Relaxed crystal structures

Ti4C3 (C2/m), relaxed in r2SCAN:
{"group": "C2/m", "cell": {"a": 11.187, "b": 3.093, "c": 5.251, "beta": 117.33}, "sites": [["Ti", "4i", 0.1315, 0, 0.4591], ["Ti", "4i", 0.3713, 0, 0.0248], ["C", "2a", 0, 0, 0], ["C", "4i", 0.2628, 0, 0.2671]]}

Ti6GaC4 (Pmmn), relaxed in r2SCAN:
{"group": "Pmmn", "origin": 2, "cell": {"a": 3.078, "b": 33.205, "c": 5.301}, "sites": [["Ti", "4e", 0.25, 0.0345, 0.5965], ["Ti", "4e", 0.25, 0.9622, 0.9318], ["Ti", "4e", 0.25, 0.1145, 0.2373], ["Ti", "4e", 0.25, 0.8873, 0.2409], ["Ti", "4e", 0.25, 0.1845, 0.912], ["Ti", "4e", 0.25, 0.8166, 0.5826], ["Ga", "2a", 0.25, 0.25, 0.252], ["Ga", "2b", 0.25, 0.75, 0.2568], ["C", "4e", 0.25, 0.0001, 0.2547], ["C", "4e", 0.25, 0.0745, 0.9151], ["C", "4e", 0.25, 0.1502, 0.5783], ["C", "4e", 0.25, 0.8494, 0.919]]}
